Relaxed structures from a DFT study of the etch step (*O)3SiF + CHF3(g) → (*O)2SiF2 + *OCHF2 (CHF3 breaking the Si-O back bond) on amorphous SiO2 with 4.1 OH per nm²

They can include metastable forms, forms that only their symmetry keeps from distorting, and reference structures, such as a clean host or a free molecule. Many lattices were held, and may come from another functional. Learned potentials proposed many of the starting structures, and made any amorphous part.

A slab (1 C, 4 F, 12 H, 59 O and 29 Si atoms), relaxed in r2SCAN+rVV10 with the first 34 atoms held:
105
Lattice="12.0481 0 0 -0.1842 12.0409 0 0 0 25" pbc="T T F"
H 6.495 8.504 6
H 1.397 2.37 6.221
H 5.891 4.253 6.189
H 11.44 11.547 6.236
O 0.269 11.59 6.618
O 0.771 2.226 6.933
O 8.161 3.645 7.092
H 10.634 4.226 7.212
Si 6.606 3.958 7.436
Si 6.571 8.685 7.449
Si 0.771 0.764 7.654
O 7.192 10.182 7.744
H 2.94 4.14 7.884
Si 9.444 3.98 8.027
O 5.941 2.668 8.148
O 7.549 7.546 8.092
O 5.076 8.57 8.086
O 2.237 0.405 8.21
O 6.488 5.182 8.481
O 9.145 0.083 8.704
O 11.695 0.874 8.784
O 9.067 5.368 8.81
O 3.884 10.753 8.875
O 9.703 2.679 8.951
Si 7.654 6.183 8.968
Si 7.948 10.878 9
Si 3.326 0.06 9.346
Si 10.2 1.178 9.301
Si 4.285 9.267 9.312
O 8.806 9.659 9.647
O 2.968 8.441 9.835
O 6.863 11.426 10.101
O 5.329 9.28 10.562
O 2.308 11.819 10.685
Si 2.939 4.272 9.351
O 2.965 5.869 9.492
Si 5.335 2.521 9.638
O 4.483 1.149 9.656
O 4.31 3.708 10.01
O 1.712 3.575 10.182
O 7.343 6.458 10.525
Si 2.859 7.023 10.591
O 6.588 2.69 10.651
O 10.257 1.043 10.907
Si 9.277 9.521 11.197
O 1.448 6.794 11.35
O 10.824 9.887 11.405
O 4.168 7.028 11.567
Si 1.278 3.252 11.727
Si 7.154 11.537 11.708
O 11.714 3.076 11.786
O 8.996 8.043 11.755
Si 7.534 2.551 11.95
O 9.042 3.147 11.898
Si 4.989 8.403 11.917
Si 10.377 2.202 12.041
Si 7.689 7.109 11.957
O 8.396 10.57 12.065
Si 2.058 0.269 12.159
O 7.736 0.978 12.168
O 2.021 1.897 12.247
O 0.366 11.775 12.327
O 6.432 7.995 12.501
O 1.693 4.531 12.662
Si 11.639 10.412 12.698
O 5.983 11.132 12.748
Si 1.215 6.09 12.801
H 4.969 4.112 12.919
O 4.021 9.239 12.897
O 8.001 6.005 13.074
O 0.595 9.222 13.109
F 4.899 2.12 13.15
O 6.821 3.266 13.237
O 2.808 11.602 13.278
O 11.742 6.168 13.355
O 10.403 1.504 13.492
C 5.485 3.322 13.476
O 2.061 7.055 13.816
O 10.637 10.878 13.898
Si 3.444 10.287 13.993
Si 1.308 8.418 14.341
Si 6.147 11.025 14.377
H 8.023 9.807 14.47
Si 10.732 0.326 14.558
Si 8.33 6.209 14.666
F 5.307 3.508 14.796
O 9.699 7.093 14.763
O 7.122 9.793 14.819
Si 11.243 6.628 14.865
O 2.385 9.473 14.924
O 4.668 10.75 14.944
O 6.919 0.364 14.985
O 0.101 0.584 15.291
O 8.703 4.784 15.336
O 0.131 7.894 15.323
H 6.931 7.86 15.273
H 8.066 4.064 15.396
O 7.113 6.922 15.436
O 9.507 0.297 15.618
H 0.266 1.41 15.75
O 11.427 5.415 15.917
H 10.618 4.895 16.035
Si 8.042 0.744 16.067
F 7.988 2.309 16.259
F 7.718 0.1 17.457

A slab (1 C, 4 F, 12 H, 59 O and 29 Si atoms), relaxed in r2SCAN+rVV10 with the first 34 atoms held:
105
Lattice="12.0481 0 0 -0.1842 12.0409 0 0 0 25" pbc="T T F"
H 6.495 8.504 6
H 1.397 2.37 6.221
H 5.891 4.253 6.189
H 11.44 11.547 6.235
O 0.269 11.591 6.618
O 0.771 2.226 6.933
O 8.161 3.645 7.092
H 10.633 4.226 7.212
Si 6.606 3.958 7.436
Si 6.571 8.685 7.449
Si 0.771 0.764 7.654
O 7.192 10.182 7.744
H 2.94 4.14 7.884
Si 9.444 3.98 8.027
O 5.941 2.668 8.148
O 7.549 7.546 8.092
O 5.076 8.57 8.086
O 2.237 0.405 8.21
O 6.488 5.182 8.481
O 9.145 0.083 8.704
O 11.695 0.874 8.784
O 9.067 5.368 8.81
O 3.884 10.753 8.875
O 9.703 2.679 8.951
Si 7.654 6.183 8.968
Si 7.948 10.878 9.001
Si 3.326 0.06 9.347
Si 10.2 1.178 9.301
Si 4.285 9.267 9.312
O 8.806 9.659 9.647
O 2.968 8.441 9.835
O 6.863 11.426 10.101
O 5.329 9.28 10.562
O 2.308 11.819 10.685
Si 3.019 4.298 9.328
O 3.019 5.894 9.456
O 4.473 1.165 9.662
Si 5.364 2.517 9.672
O 4.393 3.757 9.992
O 1.815 3.586 10.146
O 7.308 6.422 10.531
Si 2.841 7.019 10.572
O 6.519 2.622 10.833
O 10.332 1.083 10.903
Si 9.199 9.468 11.213
O 1.392 6.785 11.257
O 11.728 3.268 11.514
O 10.684 9.995 11.482
O 4.128 7.026 11.58
Si 1.296 3.316 11.661
O 8.998 7.955 11.712
Si 7.102 11.477 11.705
O 9.042 3.177 11.752
Si 10.456 2.363 11.9
Si 4.95 8.404 11.913
Si 7.621 2.429 12.008
Si 7.649 7.085 11.959
Si 2.004 0.288 12.139
O 7.946 0.851 12.076
O 8.178 10.354 12.105
O 1.945 1.92 12.215
O 0.32 11.801 12.351
O 6.397 7.992 12.493
O 1.664 4.584 12.627
Si 1.145 6.133 12.734
O 5.854 11.299 12.717
Si 11.432 10.576 12.791
O 3.962 9.261 12.854
O 7.911 6.02 13.14
O 11.681 6.164 13.322
O 0.238 9.33 13.342
O 2.749 11.621 13.269
O 10.717 1.842 13.396
H 5.57 5.046 13.379
O 7.2 2.771 13.55
F 4.307 3.505 13.649
O 1.936 7.195 13.686
O 10.362 11.217 13.854
Si 3.347 10.274 13.963
C 4.862 4.64 14.104
F 3.891 5.511 14.374
Si 1.147 8.455 14.367
Si 5.945 11.245 14.367
Si 10.376 0.682 14.466
H 8.003 10.348 14.481
Si 8.236 6.408 14.71
O 9.675 7.161 14.724
Si 7.45 1.789 14.832
Si 11.179 6.579 14.843
O 6.273 0.709 14.923
O 8.832 0.959 14.882
O 2.267 9.494 14.889
O 7.119 10.23 14.854
O 4.557 10.69 14.939
H 6.995 8.253 15.171
F 5.486 4.357 15.266
O 7.07 7.304 15.356
O 0.114 7.764 15.405
O 8.459 5.051 15.565
O 11.374 0.747 15.729
H 7.717 4.507 15.849
O 11.241 5.299 15.825
H 10.364 4.933 16.02
F 7.386 2.679 16.136
H 11.548 1.591 16.153

A slab (1 C, 4 F, 12 H, 59 O and 29 Si atoms), relaxed in r2SCAN+rVV10 with the first 34 atoms held:
105
Lattice="12.0481 0 0 -0.1842 12.0409 0 0 0 25" pbc="T T F"
H 6.495 8.504 6
H 1.397 2.37 6.221
H 5.891 4.253 6.189
H 11.44 11.547 6.235
O 0.269 11.591 6.618
O 0.771 2.226 6.933
O 8.161 3.645 7.092
H 10.633 4.226 7.212
Si 6.606 3.958 7.436
Si 6.571 8.685 7.449
Si 0.771 0.764 7.654
O 7.192 10.182 7.744
H 2.94 4.14 7.884
Si 9.444 3.98 8.027
O 5.941 2.668 8.148
O 7.549 7.546 8.092
O 5.076 8.57 8.086
O 2.237 0.405 8.21
O 6.488 5.182 8.481
O 9.145 0.083 8.704
O 11.695 0.874 8.784
O 9.067 5.368 8.81
O 3.884 10.753 8.875
O 9.703 2.679 8.951
Si 7.654 6.183 8.968
Si 7.948 10.878 9.001
Si 3.326 0.06 9.347
Si 10.2 1.178 9.301
Si 4.285 9.267 9.312
O 8.806 9.659 9.647
O 2.968 8.441 9.835
O 6.863 11.426 10.101
O 5.329 9.28 10.562
O 2.308 11.819 10.685
Si 2.94 4.271 9.352
O 2.969 5.868 9.492
Si 5.336 2.52 9.638
O 4.483 1.149 9.656
O 4.312 3.706 10.011
O 1.713 3.575 10.184
O 7.341 6.458 10.525
O 6.594 2.685 10.646
Si 2.86 7.022 10.59
O 10.256 1.042 10.907
Si 9.278 9.519 11.196
O 1.449 6.793 11.348
O 10.826 9.886 11.401
O 4.168 7.028 11.566
Si 1.278 3.251 11.729
Si 7.154 11.534 11.708
O 11.714 3.072 11.789
O 8.996 8.041 11.753
Si 7.533 2.547 11.95
O 9.041 3.145 11.904
Si 4.988 8.404 11.917
Si 10.376 2.199 12.045
Si 7.687 7.109 11.957
O 8.397 10.568 12.065
Si 2.059 0.269 12.159
O 7.736 0.974 12.17
O 2.023 1.897 12.249
O 0.366 11.775 12.325
O 6.432 7.996 12.501
O 1.691 4.531 12.664
Si 11.643 10.409 12.693
O 5.984 11.126 12.749
Si 1.214 6.091 12.799
O 4.018 9.238 12.894
H 4.93 4.06 12.978
F 4.928 2.056 13.11
O 8 6.006 13.075
O 0.601 9.22 13.101
O 6.812 3.263 13.233
O 11.74 6.174 13.349
O 2.808 11.602 13.279
O 10.404 1.497 13.494
C 5.477 3.26 13.488
O 2.061 7.055 13.815
O 10.64 10.87 13.895
Si 3.442 10.286 13.992
Si 1.308 8.418 14.337
Si 6.145 11.02 14.377
H 8.027 9.81 14.477
Si 10.729 0.315 14.557
Si 8.33 6.215 14.665
F 5.307 3.373 14.818
O 9.699 7.099 14.761
O 7.124 9.792 14.821
Si 11.242 6.631 14.861
O 2.383 9.473 14.924
O 4.667 10.744 14.943
O 6.91 0.361 14.987
O 0.094 0.575 15.297
O 8.703 4.791 15.337
O 0.13 7.898 15.318
H 6.94 7.872 15.275
H 8.077 4.061 15.374
O 7.115 6.932 15.435
O 9.499 0.275 15.611
H 0.262 1.411 15.737
O 11.428 5.416 15.908
H 10.618 4.898 16.028
Si 8.042 0.748 16.057
F 8.008 2.318 16.218
F 7.719 0.139 17.463

A slab (1 C, 4 F, 12 H, 59 O and 29 Si atoms), relaxed in r2SCAN+rVV10 with the first 34 atoms held:
105
Lattice="12.0481 0 0 -0.1842 12.0409 0 0 0 25" pbc="T T F"
H 6.495 8.504 6
H 1.397 2.37 6.221
H 5.891 4.253 6.189
H 11.44 11.547 6.235
O 0.269 11.591 6.618
O 0.771 2.226 6.933
O 8.161 3.645 7.092
H 10.633 4.226 7.212
Si 6.606 3.958 7.436
Si 6.571 8.685 7.449
Si 0.771 0.764 7.654
O 7.192 10.182 7.744
H 2.94 4.14 7.884
Si 9.444 3.98 8.027
O 5.941 2.668 8.148
O 7.549 7.546 8.092
O 5.076 8.57 8.086
O 2.237 0.405 8.21
O 6.488 5.182 8.481
O 9.145 0.083 8.704
O 11.695 0.874 8.784
O 9.067 5.368 8.81
O 3.884 10.753 8.875
O 9.703 2.679 8.951
Si 7.654 6.183 8.968
Si 7.948 10.878 9.001
Si 3.326 0.06 9.347
Si 10.2 1.178 9.301
Si 4.285 9.267 9.312
O 8.806 9.659 9.647
O 2.968 8.441 9.835
O 6.863 11.426 10.101
O 5.329 9.28 10.562
O 2.308 11.819 10.685
Si 3.018 4.296 9.33
O 3.01 5.891 9.459
O 4.472 1.165 9.663
Si 5.365 2.516 9.669
O 4.392 3.754 9.99
O 1.82 3.574 10.152
O 7.31 6.422 10.531
Si 2.846 7.02 10.575
O 6.524 2.615 10.82
O 10.338 1.091 10.903
Si 9.197 9.466 11.215
O 1.404 6.781 11.276
O 11.738 3.272 11.532
O 10.68 9.993 11.502
O 4.133 7.029 11.578
Si 1.306 3.311 11.67
O 8.996 7.954 11.71
Si 7.105 11.483 11.704
O 9.043 3.181 11.758
Si 10.458 2.368 11.905
Si 4.957 8.402 11.914
Si 7.618 2.437 12.005
Si 7.649 7.078 11.963
Si 2 0.274 12.139
O 7.949 0.857 12.078
O 8.178 10.357 12.105
O 1.956 1.911 12.228
O 0.321 11.787 12.373
O 6.405 7.999 12.493
O 1.707 4.572 12.635
O 5.853 11.305 12.713
Si 1.174 6.12 12.75
Si 11.418 10.571 12.82
O 3.966 9.262 12.853
O 7.93 6.022 13.143
O 11.713 6.14 13.34
O 2.76 11.626 13.271
O 10.719 1.846 13.399
O 0.225 9.323 13.374
O 7.164 2.775 13.537
O 1.967 7.182 13.706
O 10.34 11.231 13.867
Si 3.355 10.269 13.966
Si 1.157 8.441 14.38
H 8.002 10.329 14.414
Si 5.953 11.242 14.361
Si 10.369 0.704 14.484
H 3.424 1.824 14.513
Si 8.253 6.399 14.711
O 9.7 7.142 14.728
Si 7.428 1.808 14.825
O 7.14 10.243 14.842
O 6.261 0.712 14.913
O 8.825 1.007 14.903
Si 11.199 6.554 14.859
O 2.274 9.491 14.889
O 4.566 10.689 14.938
H 7.023 8.249 15.181
F 1.774 2.641 15.319
O 7.105 7.304 15.375
O 0.139 7.737 15.421
C 2.955 2.003 15.482
O 8.475 5.04 15.564
O 11.367 0.784 15.742
O 11.26 5.274 15.837
H 11.819 1.607 15.947
H 7.745 4.493 15.872
H 10.386 4.906 16.038
F 2.71 0.85 16.114
F 7.28 2.727 16.104
F 3.733 2.76 16.259

A slab (1 C, 4 F, 12 H, 59 O and 29 Si atoms), relaxed in r2SCAN+rVV10 with the first 34 atoms held:
105
Lattice="12.0481 0 0 -0.1842 12.0409 0 0 0 25" pbc="T T F"
H 6.495 8.504 6
H 1.397 2.37 6.221
H 5.891 4.253 6.189
H 11.44 11.547 6.235
O 0.269 11.591 6.618
O 0.771 2.226 6.933
O 8.161 3.645 7.092
H 10.633 4.226 7.212
Si 6.606 3.958 7.436
Si 6.571 8.685 7.449
Si 0.771 0.764 7.654
O 7.192 10.182 7.744
H 2.94 4.14 7.884
Si 9.444 3.98 8.027
O 5.941 2.668 8.148
O 7.549 7.546 8.092
O 5.076 8.57 8.086
O 2.237 0.405 8.21
O 6.488 5.182 8.481
O 9.145 0.083 8.704
O 11.695 0.874 8.784
O 9.067 5.368 8.81
O 3.884 10.753 8.875
O 9.703 2.679 8.951
Si 7.654 6.183 8.968
Si 7.948 10.878 9.001
Si 3.326 0.06 9.347
Si 10.2 1.178 9.301
Si 4.285 9.267 9.312
O 8.806 9.659 9.647
O 2.968 8.441 9.835
O 6.863 11.426 10.101
O 5.329 9.28 10.562
O 2.308 11.819 10.685
Si 3.016 4.295 9.328
O 3.006 5.89 9.453
O 4.473 1.165 9.663
Si 5.364 2.518 9.671
O 4.388 3.752 9.992
O 1.814 3.571 10.145
O 7.31 6.422 10.53
Si 2.849 7.018 10.571
O 6.519 2.623 10.83
O 10.335 1.087 10.903
Si 9.199 9.464 11.214
O 1.408 6.772 11.275
O 11.733 3.263 11.534
O 10.688 9.982 11.493
O 4.14 7.027 11.563
Si 1.302 3.303 11.662
O 8.995 7.953 11.71
Si 7.106 11.481 11.704
O 9.043 3.177 11.772
Si 10.455 2.358 11.91
Si 4.959 8.397 11.911
Si 7.614 2.437 12.013
Si 7.648 7.076 11.963
Si 2.008 0.273 12.144
O 7.945 0.858 12.073
O 8.187 10.362 12.105
O 1.958 1.91 12.228
O 0.329 11.78 12.363
O 6.408 8.001 12.493
O 1.707 4.559 12.632
Si 1.18 6.111 12.749
O 5.858 11.303 12.719
Si 11.44 10.552 12.804
O 3.969 9.253 12.853
O 7.927 6.02 13.141
O 11.718 6.128 13.338
O 0.251 9.304 13.348
O 2.76 11.614 13.273
O 10.723 1.823 13.399
O 7.166 2.765 13.551
F 4.604 5.156 13.687
O 1.975 7.168 13.705
O 10.375 11.201 13.869
Si 3.357 10.261 13.965
H 3.926 3.332 14.175
Si 1.167 8.428 14.374
H 8 10.33 14.434
Si 5.95 11.242 14.368
Si 10.372 0.669 14.473
C 4.195 4.292 14.623
Si 8.243 6.402 14.708
O 9.697 7.135 14.722
Si 7.442 1.788 14.832
O 7.132 10.237 14.849
O 6.261 0.708 14.93
O 8.823 0.956 14.87
Si 11.196 6.549 14.851
O 2.277 9.481 14.891
O 4.563 10.683 14.941
H 7.013 8.256 15.166
F 3.152 4.821 15.272
O 7.103 7.315 15.373
O 0.137 7.732 15.411
F 5.196 4.135 15.509
O 8.453 5.044 15.569
O 11.357 0.75 15.745
O 11.246 5.268 15.833
H 7.705 4.516 15.867
H 10.363 4.92 16.035
F 7.382 2.677 16.135
H 11.494 1.593 16.184

A slab (1 C, 4 F, 12 H, 59 O and 29 Si atoms), relaxed in r2SCAN+rVV10 with the first 34 atoms held:
105
Lattice="12.0481 0 0 -0.1842 12.0409 0 0 0 25" pbc="T T F"
H 6.495 8.504 6
H 1.397 2.37 6.221
H 5.891 4.253 6.189
H 11.44 11.547 6.235
O 0.269 11.591 6.618
O 0.771 2.226 6.933
O 8.161 3.645 7.092
H 10.633 4.226 7.212
Si 6.606 3.958 7.436
Si 6.571 8.685 7.449
Si 0.771 0.764 7.654
O 7.192 10.182 7.744
H 2.94 4.14 7.884
Si 9.444 3.98 8.027
O 5.941 2.668 8.148
O 7.549 7.546 8.092
O 5.076 8.57 8.086
O 2.237 0.405 8.21
O 6.488 5.182 8.481
O 9.145 0.083 8.704
O 11.695 0.874 8.784
O 9.067 5.368 8.81
O 3.884 10.753 8.875
O 9.703 2.679 8.951
Si 7.654 6.183 8.968
Si 7.948 10.878 9.001
Si 3.326 0.06 9.347
Si 10.2 1.178 9.301
Si 4.285 9.267 9.312
O 8.806 9.659 9.647
O 2.968 8.441 9.835
O 6.863 11.426 10.101
O 5.329 9.28 10.562
O 2.308 11.819 10.685
Si 3.012 4.294 9.331
O 3.003 5.89 9.462
O 4.473 1.164 9.664
Si 5.363 2.518 9.668
O 4.387 3.752 9.99
O 1.813 3.574 10.155
O 7.313 6.428 10.53
Si 2.846 7.02 10.576
O 6.527 2.625 10.814
O 10.335 1.085 10.904
Si 9.199 9.472 11.216
O 1.405 6.79 11.282
O 11.738 3.254 11.55
O 10.679 10.009 11.5
O 4.137 7.026 11.574
Si 1.306 3.311 11.676
O 9.001 7.96 11.712
Si 7.102 11.482 11.704
O 9.048 3.172 11.775
Si 10.459 2.349 11.921
Si 4.962 8.398 11.912
Si 7.614 2.44 12.004
Si 7.656 7.08 11.962
Si 2.008 0.281 12.138
O 7.937 0.859 12.075
O 8.179 10.362 12.109
O 1.969 1.915 12.231
O 0.329 11.798 12.376
O 6.41 7.999 12.495
O 1.701 4.577 12.635
O 5.851 11.298 12.714
Si 1.171 6.123 12.754
Si 11.427 10.578 12.815
O 3.971 9.253 12.857
O 7.937 6.017 13.134
O 11.709 6.152 13.34
O 0.243 9.325 13.348
O 2.768 11.623 13.263
O 10.718 1.814 13.411
O 7.142 2.778 13.53
O 1.968 7.177 13.715
O 10.376 11.23 13.891
Si 3.353 10.265 13.96
Si 1.157 8.445 14.371
H 7.985 10.32 14.426
Si 5.942 11.244 14.363
Si 10.336 0.697 14.514
Si 8.262 6.367 14.707
O 9.695 7.133 14.732
Si 7.4 1.807 14.815
O 6.223 0.721 14.907
O 8.777 0.978 14.873
H 3.59 1.582 14.861
Si 11.202 6.564 14.864
O 2.268 9.498 14.887
O 7.123 10.247 14.857
O 4.552 10.694 14.943
H 7.003 8.187 15.203
F 2.06 2.826 15.262
O 7.103 7.243 15.394
O 0.127 7.765 15.414
O 8.505 4.992 15.526
C 2.863 1.827 15.637
F 2.073 0.743 15.88
H 0.058 0.845 15.919
O 11.146 0.892 15.883
H 7.782 4.461 15.873
O 11.31 5.306 15.86
H 10.476 4.844 16.022
F 7.258 2.72 16.1
F 3.462 2.157 16.778

A slab (1 C, 4 F, 12 H, 59 O and 29 Si atoms), relaxed in r2SCAN+rVV10 with the first 34 atoms held:
105
Lattice="12.0481 0 0 -0.1842 12.0409 0 0 0 25" pbc="T T F"
H 6.495 8.504 6
H 1.397 2.37 6.221
H 5.891 4.253 6.189
H 11.44 11.547 6.235
O 0.269 11.591 6.618
O 0.771 2.226 6.933
O 8.161 3.645 7.092
H 10.633 4.226 7.212
Si 6.606 3.958 7.436
Si 6.571 8.685 7.449
Si 0.771 0.764 7.654
O 7.192 10.182 7.744
H 2.94 4.14 7.884
Si 9.444 3.98 8.027
O 5.941 2.668 8.148
O 7.549 7.546 8.092
O 5.076 8.57 8.086
O 2.237 0.405 8.21
O 6.488 5.182 8.481
O 9.145 0.083 8.704
O 11.695 0.874 8.784
O 9.067 5.368 8.81
O 3.884 10.753 8.875
O 9.703 2.679 8.951
Si 7.654 6.183 8.968
Si 7.948 10.878 9.001
Si 3.326 0.06 9.347
Si 10.2 1.178 9.301
Si 4.285 9.267 9.312
O 8.806 9.659 9.647
O 2.968 8.441 9.835
O 6.863 11.426 10.101
O 5.329 9.28 10.562
O 2.308 11.819 10.685
Si 3.021 4.293 9.326
O 3.031 5.89 9.448
O 4.474 1.163 9.66
Si 5.365 2.514 9.669
O 4.389 3.748 9.996
O 1.813 3.578 10.137
O 7.314 6.419 10.535
Si 2.843 7.016 10.561
O 6.527 2.618 10.817
O 10.34 1.094 10.903
O 1.387 6.766 11.23
Si 9.197 9.468 11.216
O 11.737 3.277 11.534
O 10.679 9.996 11.502
O 4.122 7.024 11.58
Si 1.306 3.308 11.656
O 8.994 7.956 11.712
Si 7.104 11.484 11.704
O 9.044 3.183 11.757
Si 10.458 2.37 11.906
Si 4.951 8.402 11.913
Si 7.619 2.437 12.002
Si 7.648 7.082 11.968
Si 2.005 0.277 12.144
O 7.951 0.858 12.075
O 8.177 10.359 12.105
O 1.953 1.914 12.215
O 0.323 11.789 12.369
O 6.398 7.998 12.491
O 1.721 4.578 12.61
Si 1.158 6.118 12.711
O 5.852 11.308 12.711
O 3.958 9.267 12.838
Si 11.419 10.577 12.818
O 7.912 6.043 13.167
O 11.709 6.115 13.318
O 2.753 11.619 13.275
O 10.717 1.846 13.4
O 0.213 9.325 13.383
O 7.158 2.782 13.528
H 4.262 5.155 13.505
O 1.954 7.191 13.646
O 10.343 11.238 13.867
Si 3.355 10.267 13.961
Si 1.162 8.435 14.364
H 8.01 10.361 14.43
Si 5.949 11.251 14.361
Si 10.352 0.705 14.482
C 4.383 5.422 14.558
Si 8.269 6.43 14.729
F 4.534 6.741 14.702
O 9.73 7.14 14.71
Si 7.412 1.823 14.823
Si 11.216 6.531 14.843
O 7.142 10.258 14.841
O 6.257 0.718 14.915
O 8.814 1.026 14.9
O 2.279 9.476 14.881
O 4.567 10.68 14.935
F 5.475 4.815 15.071
H 7.071 8.311 15.19
F 3.326 5.032 15.279
O 7.184 7.379 15.427
O 0.169 7.7 15.408
O 8.478 5.07 15.588
O 11.345 0.762 15.749
O 11.257 5.244 15.816
H 7.725 4.545 15.879
H 10.37 4.908 16.021
F 7.278 2.737 16.104
H 11.475 1.592 16.213
